Relaxed structures: P2/c ZnWO4(110) on P21/c Mg3P2O8(011)

3 cells of ZnWO4(110) on 2 of Mg3P2O8(011), with [001] along [100]; the film is strained by +4.4% and −0.7% in the plane and −1.5% along its normal. The learned potential PET-MAD placed the film on the substrate, for up to three pairs of terminations. DFT then relaxed up to 6 Å on each side of the interface, with the rest of the substrate held and the rest of the film rigid, and the same atoms of each slab alone.

The strained slab of P2/c ZnWO4(110) alone (120 O, 30 W and 30 Zn atoms), relaxed in r2SCAN+rVV10:
180
Lattice="5.07 0 0 -1.0412 22.1554 0 0 0 33.6" pbc="T T F"
O 1.797 12.324 7.253
O 1.6 19.422 7.279
O 2.48 4.509 7.37
O 4.671 3.252 8.604
O 3.989 11.194 8.566
O 3.808 18.295 8.553
W 2.431 12.087 8.799
W 2.252 19.201 8.821
W 3.138 4.259 8.91
O 1.576 10.237 9.218
O 3.096 13.797 9.197
O 2.893 20.928 9.205
O 2.237 2.349 9.32
O 3.894 5.87 9.291
O 1.408 17.354 9.27
Zn 3.26 0.703 9.432
Zn 2.434 15.712 9.43
Zn 2.579 8.732 9.715
O 1.498 4.569 10.05
O 4.438 8.912 9.95
O 0.797 12.398 9.99
O 4.28 16.049 10.028
O 0.598 19.553 9.987
O 0.013 1.048 10.088
W 0.561 2.792 10.315
W -0.062 10.599 10.344
W -0.265 17.796 10.346
Zn -0.277 14.032 10.358
Zn -0.518 21.188 10.401
Zn 0.324 6.108 10.465
O 4.091 3.639 10.981
O 1.915 7.413 10.975
O 3.482 11.338 11.024
O 3.257 18.567 10.976
O 1.565 14.927 11.066
O 1.281 22.146 11.051
O 0.793 10.232 11.912
O 1.261 2.655 12.005
O 0.509 17.548 11.962
O 4.307 6.427 12.131
O 3.942 13.851 12.144
O 3.617 21.177 12.156
Zn 2.914 3.618 12.599
W 2.702 7.326 12.648
Zn 2.454 11.142 12.696
W 2.35 14.78 12.674
Zn 2.177 18.482 12.664
W 2.013 22.114 12.693
O 3.391 8.954 12.836
O 3.779 1.576 12.879
O 1.782 5.474 12.882
O 1.433 12.884 12.907
O 3.077 16.393 12.885
O 1.099 20.23 12.931
O 1.455 0.314 13.68
O 4.582 4.18 13.707
O 1.108 7.699 13.68
O 4.235 11.565 13.707
O 0.761 15.084 13.68
O 3.888 18.95 13.707
Zn 0.404 2.095 13.909
W 0.204 5.814 13.936
Zn 0.057 9.48 13.909
W -0.143 13.199 13.936
Zn -0.29 16.865 13.909
W -0.49 20.584 13.936
O 3.666 6.741 14.456
O 3.319 14.126 14.456
O 2.972 21.511 14.456
O 2.125 3.066 14.576
O 1.778 10.451 14.576
O 1.431 17.837 14.576
O 0.966 5.693 15.561
O 0.619 13.078 15.561
O 0.272 20.463 15.561
O 4.495 2.018 15.682
O 4.147 9.403 15.682
O 3.8 16.789 15.682
W 2.887 2.946 16.202
Zn 2.686 6.665 16.229
W 2.539 10.331 16.202
Zn 2.339 14.05 16.229
W 2.192 17.716 16.202
Zn 1.992 21.435 16.229
O 3.578 4.579 16.431
O 3.231 11.965 16.431
O 2.884 19.35 16.431
O 1.983 1.06 16.459
O 1.636 8.445 16.459
O 1.289 15.83 16.459
O 1.291 3.28 17.231
O 0.944 10.665 17.231
O 0.597 18.05 17.231
O 4.418 7.146 17.257
O 4.071 14.531 17.257
O 3.724 21.916 17.257
W 0.387 1.395 17.486
Zn 0.24 5.061 17.46
W 0.04 8.78 17.486
Zn -0.107 12.446 17.46
W -0.307 16.165 17.486
Zn -0.454 19.831 17.46
O 3.849 2.321 18.006
O 3.502 9.707 18.006
O 3.155 17.092 18.006
O 1.962 6.033 18.127
O 1.615 13.418 18.127
O 1.268 20.803 18.127
O 1.149 1.274 19.112
O 0.802 8.659 19.112
O 0.455 16.044 19.112
O 4.331 4.984 19.233
O 3.984 12.37 19.233
O 3.637 19.755 19.233
Zn 2.87 2.246 19.779
W 2.723 5.912 19.753
Zn 2.523 9.631 19.779
W 2.376 13.297 19.753
Zn 2.175 17.016 19.779
W 2.029 20.682 19.753
O 3.762 0.16 19.981
O 1.819 4.026 20.009
O 3.415 7.546 19.981
O 1.472 11.411 20.009
O 3.068 14.931 19.981
O 1.125 18.796 20.009
O 4.588 2.757 20.815
O 1.137 6.251 20.769
O 4.241 10.142 20.815
O 0.79 13.636 20.769
O 3.894 17.527 20.815
O 0.443 21.021 20.769
Zn 0.401 0.647 21.037
W 0.229 4.376 21.014
Zn 0.054 8.032 21.037
W -0.118 11.761 21.014
Zn -0.294 15.417 21.037
W -0.465 19.146 21.014
O 3.696 5.289 21.545
O 3.349 12.674 21.545
O 3.002 20.059 21.545
O 2.067 1.584 21.704
O 1.72 8.969 21.704
O 1.372 16.355 21.704
O 4.365 0.551 22.688
O 1.014 4.292 22.656
O 4.018 7.937 22.688
O 0.667 11.677 22.656
O 3.671 15.322 22.688
O 0.32 19.062 22.656
W 2.818 1.339 23.343
Zn 2.755 5.296 23.303
W 2.471 8.724 23.343
Zn 2.408 12.681 23.303
W 2.124 16.109 23.343
Zn 2.061 20.067 23.303
O 3.348 3.074 23.668
O 1.6 6.936 23.657
O 3.001 10.459 23.668
O 1.253 14.322 23.657
O 2.654 17.844 23.668
O 0.906 21.707 23.657
Zn 0.102 3.413 24.162
Zn -0.245 10.798 24.162
Zn -0.592 18.183 24.162
O 1.136 1.759 24.385
O 4.38 5.523 24.417
O 0.789 9.144 24.385
O 4.033 12.908 24.417
O 0.442 16.529 24.385
O 3.686 20.294 24.417
W -0.048 7.247 24.805
W -0.395 14.633 24.805
W -0.743 22.018 24.805
O 3.814 0.776 25.091
O 3.467 8.161 25.091
O 3.12 15.546 25.091
O 0.607 7.013 26.345
O 0.26 14.399 26.345
O -0.087 21.784 26.345
